Relaxed crystal structures

BaO (Fm-3m), relaxed in r2SCAN+rVV10:
{"group": "Fm-3m", "cell": {"a": 5.518}, "sites": [["Ba", "4a", 0, 0, 0], ["O", "4b", 0.5, 0.5, 0.5]]}

Ca3As2 (P-3m1), relaxed in r2SCAN+rVV10:
{"group": "P-3m1", "cell": {"a": 4.787, "c": 7.044}, "sites": [["Ca", "1a", 0, 0, 0], ["Ca", "2d", "1/3", "2/3", 0.6621], ["As", "2d", "1/3", "2/3", 0.2269]]}

BaCa2As2 (P-3m1), relaxed in r2SCAN+rVV10:
{"group": "P-3m1", "cell": {"a": 4.859, "c": 7.948}, "sites": [["Ba", "1a", 0, 0, 0], ["Ca", "2d", "1/3", "2/3", 0.6379], ["As", "2d", "1/3", "2/3", 0.2557]]}

Ba2CaAs2 (P3m1), relaxed in r2SCAN+rVV10:
{"group": "P3m1", "cell": {"a": 5.164, "c": 7.773}, "sites": [["Ba", "1a", 0, 0, 0], ["Ca", "1b", "1/3", "2/3", 0.6571], ["Ba", "1c", "2/3", "1/3", 0.3509], ["As", "1b", "1/3", "2/3", 0.2446], ["As", "1c", "2/3", "1/3", 0.7703]]}

Ca4As2O (I4/mmm), relaxed in r2SCAN+rVV10:
{"group": "I4/mmm", "cell": {"a": 4.783, "c": 14.818}, "sites": [["Ca", "4d", 0, 0.5, 0.25], ["Ca", "4c", 0, 0.5, 0], ["As", "4e", 0, 0, 0.3612], ["O", "2a", 0, 0, 0]]}

Ca3As2 (P-4m2), relaxed in r2SCAN+rVV10:
{"group": "P-4m2", "cell": {"a": 4.862, "c": 6.987}, "sites": [["Ca", "1a", 0, 0, 0], ["Ca", "1b", 0.5, 0.5, 0], ["Ca", "1c", 0.5, 0.5, 0.5], ["As", "2g", 0, 0.5, 0.2337]]}

BaCa3As2O (I4mm), relaxed in r2SCAN+rVV10:
{"group": "I4mm", "cell": {"a": 4.608, "c": 16.27}, "sites": [["Ba", "2a", 0, 0, 0.169], ["Ca", "2a", 0, 0, 0.831], ["Ca", "4b", 0, 0.5, -0.0105], ["As", "2a", 0, 0, 0.3635], ["As", "2a", 0, 0, 0.6217], ["O", "2a", 0, 0, -0.0244]]}

As2O (Pmmn), relaxed in r2SCAN+rVV10:
{"group": "Pmmn", "origin": 2, "cell": {"a": 8.331, "b": 3.588, "c": 4.199}, "sites": [["As", "4f", 0.0665, 0.25, 0.8417], ["O", "2a", 0.25, 0.25, 0.0827]]}

Ca3As2 (P-4m2), relaxed in r2SCAN+rVV10:
{"group": "P-4m2", "cell": {"a": 4.175, "c": 7.976}, "sites": [["Ca", "1a", 0, 0, 0], ["Ca", "2g", 0, 0.5, 0.6412], ["As", "2g", 0, 0.5, 0.2649]]}
